Relaxed point defects in AsZnLiO4 (R3)

Each is one defect in a periodic cell, named by the atoms that it adds and removes. Nearby atoms may have rearranged, and its site needn't be the most stable one. Unless it was free, the lattice is the bulk crystal's, which may come from another functional.

One O vacancy (As12Li12O47Zn12), relaxed in r2SCAN:
83
Lattice="7.0284 -4.0579 6.2433 -7.0284 -4.0579 6.2433 0 0 -18.73" pbc="T T T"
Zn -1.755 -2.268 -14.89
Li 1.141 -2.633 -13.282
O -1.966 -1.563 -13.055
Li -4.238 -4.307 -11.681
O -2.349 -3.94 -11.685
O 0.113 -2.776 -11.658
As -1.558 -2.448 -11.672
O 4.59 -3.109 -11.509
O -1.956 -1.573 -10.288
O -4.795 -5.327 -10.15
Zn 1.387 -2.744 -10.185
O 4.467 -5.425 -10.139
As 3.811 -3.808 -10.121
O -0.371 -5.64 -9.958
O 4.62 -3.107 -8.754
As -1.333 -5.567 -8.557
Zn -4.21 -4.343 -8.593
O -2.259 -4.16 -8.583
Li -1.538 -2.37 -8.583
O 0.398 -2.701 -8.496
O -0.388 -5.644 -7.164
O -2.198 -1.382 -7.052
O 2.26 -1.306 -7.053
Zn 1.553 -5.847 -6.998
O 2.28 -4.04 -7.027
Li 4.219 -3.845 -7.025
As 1.279 -2.681 -7.045
O -4.711 -5.108 -6.847
O 0.281 -2.636 -5.682
As -4.175 -4.295 -5.46
O -2.495 -4.163 -5.474
O 4.661 -2.804 -5.466
Zn -1.669 -2.393 -5.484
Li -1.282 -5.664 -5.415
O 2.011 -6.61 -5.277
O -4.721 -5.069 -4.063
As 1.578 -5.755 -3.88
O -0.092 -5.52 -3.9
O 2.287 -4.224 -3.881
Zn 4.201 -3.878 -3.922
Li 1.163 -2.651 -3.908
O -2.078 -1.582 -3.736
O 2.027 -6.616 -2.497
Zn -1.284 -5.609 -2.366
Li -4.253 -4.303 -2.336
O -2.368 -3.966 -2.35
O 0.037 -2.658 -2.347
As -1.646 -2.442 -2.336
O 4.609 -3.084 -2.179
O -2.072 -1.591 -0.946
Li 1.601 -5.832 -0.773
As 4.124 -3.901 -0.778
Zn 1.171 -2.628 -0.782
O 2.449 -4.102 -0.738
O -0.344 -5.587 -0.61
O 4.633 -3.09 0.617
O 2.224 -6.778 0.78
As -1.305 -5.538 0.783
Zn -4.18 -4.392 0.756
O -2.257 -4.145 0.788
Li -1.7 -2.287 0.838
O 0.259 -2.563 0.945
O -0.372 -5.625 2.185
Zn 1.573 -5.812 2.323
O 2.194 -3.972 2.398
Li 4.128 -3.84 2.356
As 1.199 -2.608 2.352
O -4.705 -5.104 2.523
O 0.207 -2.549 3.72
Li -1.268 -5.583 3.907
As -4.169 -4.318 3.931
O -2.5 -4.108 3.914
O 4.639 -2.832 3.917
O 2.02 -6.582 4.066
O -4.665 -5.121 5.326
O -0.121 -5.577 5.447
As 1.556 -5.777 5.477
Zn 4.173 -3.859 5.502
O 2.242 -4.239 5.586
O 1.968 -6.685 6.847
Zn -1.27 -5.555 7.005
Li 1.38 -6.273 8.583
O 2.14 -6.835 10.181
